Relaxed point defects in ZrTi3N4 (Pm-3m)

Each is one defect in a periodic cell, named by the atoms that it adds and removes. Nearby atoms may have rearranged, and its site needn't be the most stable one. Unless it was free, the lattice is the bulk crystal's, which may come from another functional.

O in place of one N atom (N35OTi27Zr9), relaxed in r2SCAN:
72
Lattice="0 8.6869 4.3435 8.6869 -4.3435 0 4.3435 0 -8.6869" pbc="T T T"
Ti 8.754 -2.176 -6.519
N 10.862 -2.17 -6.502
Ti 6.513 -0.128 -6.506
N 4.354 0.009 -6.515
N 8.682 0.014 -6.515
Ti 10.862 0.002 -6.514
Ti 4.217 2.166 -6.52
O 6.518 2.174 -6.514
N 4.356 4.333 -6.513
Zr 8.688 0.004 -4.351
N 4.359 2.174 -4.351
Zr 4.355 4.337 -4.35
N 6.518 4.336 -4.354
Ti 6.523 -2.164 -4.332
N 8.69 -2.169 -4.337
Ti 10.855 -2.165 -4.279
Zr 4.349 0.011 -4.345
N 6.518 0.009 -4.349
N 10.864 0.008 -4.338
N 8.683 2.173 -4.349
Ti 10.854 2.176 -4.321
Zr 8.681 4.343 -4.344
N 10.862 4.345 -4.342
N 4.342 6.515 -4.336
Ti 6.518 6.517 -4.342
Ti 6.526 2.168 -4.213
N 6.524 -2.175 -2.176
Ti 8.68 -2.174 -2.165
Ti 2.18 -0.061 -2.177
N 4.353 -0.003 -2.168
Ti 6.521 -0.02 -2.178
N 8.69 0.002 -2.17
N 2.175 2.162 -2.171
Ti 4.347 2.174 -2.171
N 6.519 2.186 -2.17
Ti 8.701 2.178 -2.176
N 10.856 2.179 -2.165
N 8.696 4.345 -2.171
Ti 10.868 4.335 -2.166
Ti 2.173 4.367 -2.162
N 4.341 4.35 -2.173
Ti 6.514 4.409 -2.164
Ti 4.325 6.525 -2.168
N 6.531 6.517 -2.17
Ti 2.167 2.18 -0.128
Ti 6.525 2.169 -0.062
N 4.351 -2.168 -0.005
Ti 6.527 -2.172 -0.021
N 8.698 -2.169 0.008
Zr 0.013 0.005 0.003
N 2.176 0.011 0.013
Zr 4.339 0.01 0.009
N 6.516 -0.004 -0.003
Zr 8.693 0 0.01
N 4.335 2.173 0.01
N 8.69 2.173 -0.004
N 2.176 4.338 0.009
Zr 4.345 4.336 0.004
Zr 8.691 4.346 0.001
N 6.518 4.351 0.001
Ti 2.171 6.511 -0.009
N 4.347 6.517 0.001
N 2.176 8.683 0.001
Ti 4.476 2.181 2.179
N 6.519 2.174 2.161
Ti 8.627 2.18 2.178
N 4.34 4.338 2.174
N 8.685 4.345 2.174
Ti 6.513 4.355 2.169
Ti 2.181 4.475 2.165
N 2.163 6.517 2.172
Ti 4.369 6.509 2.171

Cu in place of one Zr atom (CuN36Ti27Zr8), relaxed in r2SCAN:
72
Lattice="0 8.6869 4.3435 8.6869 -4.3435 0 4.3435 0 -8.6869" pbc="T T T"
Cu 4.491 0.121 -8.571
Ti 6.492 -0.021 -6.556
Ti 4.335 2.109 -6.556
Ti 8.707 -2.169 -6.526
N 10.868 -2.179 -6.522
N 4.336 -0.013 -6.51
N 8.679 0.001 -6.517
Ti 10.867 -0.014 -6.512
N 6.509 2.168 -6.514
Ti 8.681 2.173 -6.514
N 4.343 4.341 -6.515
N 6.514 -0.01 -4.354
N 4.337 2.155 -4.358
Ti 6.5 2.156 -4.355
N 8.698 2.176 -4.354
Ti 10.923 2.223 -4.363
N 10.865 4.339 -4.355
N 6.498 4.357 -4.352
Ti 6.44 6.56 -4.352
Ti 6.516 -2.173 -4.346
N 8.688 -2.173 -4.334
Ti 10.859 -2.185 -4.349
N 2.174 -0.001 -4.341
Zr 4.343 -0.002 -4.303
Zr 8.69 0.003 -4.341
N 10.862 0.01 -4.342
Zr 4.342 4.305 -4.345
Zr 8.648 4.345 -4.346
N 4.332 6.523 -4.35
N 6.52 -2.171 -2.167
N 4.331 -0.007 -2.156
Ti 6.539 -0.009 -2.162
N 8.7 -0.009 -2.167
N 2.174 2.165 -2.168
Ti 4.337 2.158 -2.156
N 6.519 2.174 -2.171
Ti 8.703 2.186 -2.192
N 10.856 2.178 -2.177
Ti 2.172 4.342 -2.172
Ti 10.904 4.348 -2.248
N 4.334 4.354 -2.175
Ti 6.501 4.361 -2.188
N 8.701 4.351 -2.19
N 6.512 6.513 -2.179
Ti 4.322 6.568 -2.216
Ti 8.696 -2.228 -2.133
Ti 2.117 -0.007 -2.104
N 4.346 -2.171 0
Ti 6.585 -2.228 0.001
N 8.687 -2.165 -0.006
N 2.185 -0.007 0
Zr 4.388 -0.002 0
N 6.534 -0.013 0.005
Zr 8.688 0.044 0.003
Ti 2.134 2.147 0.009
N 4.335 2.169 0.01
Ti 6.526 2.193 0.011
N 8.693 2.189 0.011
N 2.172 4.335 -0.001
Zr 4.349 4.344 -0.001
Zr 8.69 4.343 -0.041
N 6.521 4.355 0.009
Ti 2.178 6.524 0.016
N 4.347 6.517 -0.01
N 6.522 2.176 2.169
Ti 8.692 2.247 2.227
N 4.354 4.343 2.173
N 8.682 4.344 2.178
Ti 2.161 4.354 2.17
Ti 6.568 4.355 2.234
N 2.167 6.522 2.179
Ti 4.336 6.513 2.183

Cu in place of one Ti atom (CuN36Ti26Zr9), relaxed in r2SCAN:
72
Lattice="0 8.6869 4.3435 8.6869 -4.3435 0 4.3435 0 -8.6869" pbc="T T T"
Zr 4.343 0.03 -8.656
Ti 8.623 -2.182 -6.497
N 10.78 -2.174 -6.515
N 4.331 -0.099 -6.513
Ti 10.873 -0.05 -6.51
Ti 6.501 0.015 -6.516
N 8.688 -0.001 -6.514
Cu 4.595 2.232 -6.507
N 6.623 2.17 -6.511
Ti 6.506 -2.152 -4.356
N 8.68 -2.168 -4.364
Ti 10.868 -2.167 -4.384
Zr 4.334 0.028 -4.366
Ti 6.514 2.161 -4.354
Zr 4.342 4.317 -4.37
Ti 6.503 6.522 -4.355
N 10.856 -4.34 -4.345
N 6.512 -0.001 -4.347
Zr 8.688 0.011 -4.346
N 10.859 -0.001 -4.343
N 8.693 2.176 -4.342
Ti 10.87 2.167 -4.322
N 6.513 4.343 -4.342
Zr 8.686 4.344 -4.343
N 10.86 4.347 -4.343
N 4.343 6.516 -4.341
N 8.683 6.514 -4.341
N 4.333 2.172 -4.249
N 6.516 -2.163 -2.171
Ti 8.674 -2.184 -2.226
Ti 2.178 0.01 -2.162
N 4.347 0.005 -2.176
Ti 6.513 -0.003 -2.175
N 8.685 -0.004 -2.167
N 2.172 2.169 -2.169
N 6.518 2.166 -2.171
Ti 8.687 2.174 -2.16
N 10.858 2.17 -2.166
Ti 2.169 4.325 -2.173
N 4.341 4.32 -2.176
Ti 6.507 4.333 -2.188
N 8.682 4.344 -2.174
Ti 10.871 4.379 -2.181
Ti 4.351 6.462 -2.163
N 6.488 6.515 -2.177
Ti 4.357 2.182 -2.117
N 8.676 -2.169 -0.094
Ti 6.522 -2.163 0.046
N 2.171 0.005 0.004
Zr 4.341 -0.007 0.006
N 6.516 0.001 0.005
Zr 8.691 -0.023 0.02
Ti 2.165 2.173 0.022
N 4.349 2.17 0.02
Ti 6.525 2.158 0.001
N 8.69 2.166 0.005
N 2.173 4.341 0.003
Zr 4.341 4.343 0.012
N 6.516 4.346 0.002
Zr 8.691 4.343 -0.008
Ti 2.172 6.51 -0.003
N 4.341 6.523 -0.004
N 8.678 0.096 2.172
Ti 4.423 2.182 2.158
N 6.537 2.175 2.178
Ti 8.655 2.232 2.165
N 4.35 4.349 2.177
Ti 2.166 4.356 2.182
Ti 6.523 4.371 2.19
N 8.689 4.368 2.178
N 2.17 6.52 2.168
Ti 4.356 6.518 2.162

Cu in place of one N atom (CuN35Ti27Zr9), relaxed in r2SCAN:
72
Lattice="0 8.6869 4.3435 8.6869 -4.3435 0 4.3435 0 -8.6869" pbc="T T T"
Ti 8.711 -2.178 -6.514
N 10.81 -2.177 -6.515
Ti 6.516 -0.18 -6.508
N 4.317 -0.025 -6.516
N 8.71 -0.023 -6.516
Ti 10.859 0 -6.515
Ti 4.163 2.164 -6.515
Cu 6.515 2.172 -6.515
Zr 4.349 0.011 -4.35
Zr 8.68 0.006 -4.354
Zr 4.353 4.334 -4.353
Ti 6.518 -2.175 -4.327
N 8.681 -2.169 -4.341
Ti 10.852 -2.173 -4.319
N 6.514 -0.026 -4.319
N 10.861 0.006 -4.343
N 4.32 2.172 -4.32
N 8.711 2.171 -4.317
Ti 10.858 2.182 -4.326
Zr 8.676 4.337 -4.349
N 10.859 4.343 -4.343
N 6.514 4.367 -4.32
N 4.343 6.513 -4.337
Ti 6.515 6.515 -4.343
Ti 6.523 2.172 -4.163
N 6.516 -2.173 -2.173
Ti 8.67 -2.175 -2.175
Ti 2.171 -0.024 -2.178
N 4.35 -0.001 -2.17
Ti 6.525 -0.017 -2.172
N 8.687 0 -2.172
Ti 10.849 0.017 -2.171
N 2.166 2.172 -2.221
Ti 4.343 2.172 -2.172
Ti 8.704 2.175 -2.168
N 10.857 2.173 -2.17
N 4.337 4.344 -2.174
N 8.69 4.338 -2.174
Ti 10.855 4.327 -2.169
Ti 6.516 4.368 -2.166
Ti 4.326 6.516 -2.162
N 6.515 6.466 -2.166
N 6.521 2.171 -2.123
Ti 2.164 2.171 -0.18
N 4.344 -2.17 -0.006
Ti 6.516 -2.182 -0.017
N 8.662 -2.171 -0.026
Zr 0.011 0.007 0.006
N 2.172 -0.023 -0.023
Zr 4.334 0.01 0.01
N 6.513 -0.006 -0.001
Zr 8.694 -0.006 0.011
N 4.367 2.171 -0.023
Ti 6.521 2.173 -0.024
N 8.693 2.169 -0.003
Zr 4.338 4.333 0.007
N 6.513 4.346 0.006
Zr 8.687 4.343 0
N 2.173 4.37 -0.025
Ti 2.169 6.519 -0.017
N 4.343 6.515 0
N 2.174 8.684 -0.006
N 8.664 0.023 2.172
Ti 4.524 2.179 2.171
N 6.564 2.177 2.172
Ti 8.663 2.178 2.171
N 8.684 4.349 2.174
N 4.37 4.368 2.173
Ti 6.519 4.36 2.169
Ti 2.171 4.524 2.164
Ti 4.36 6.515 2.162
N 2.172 6.564 2.166
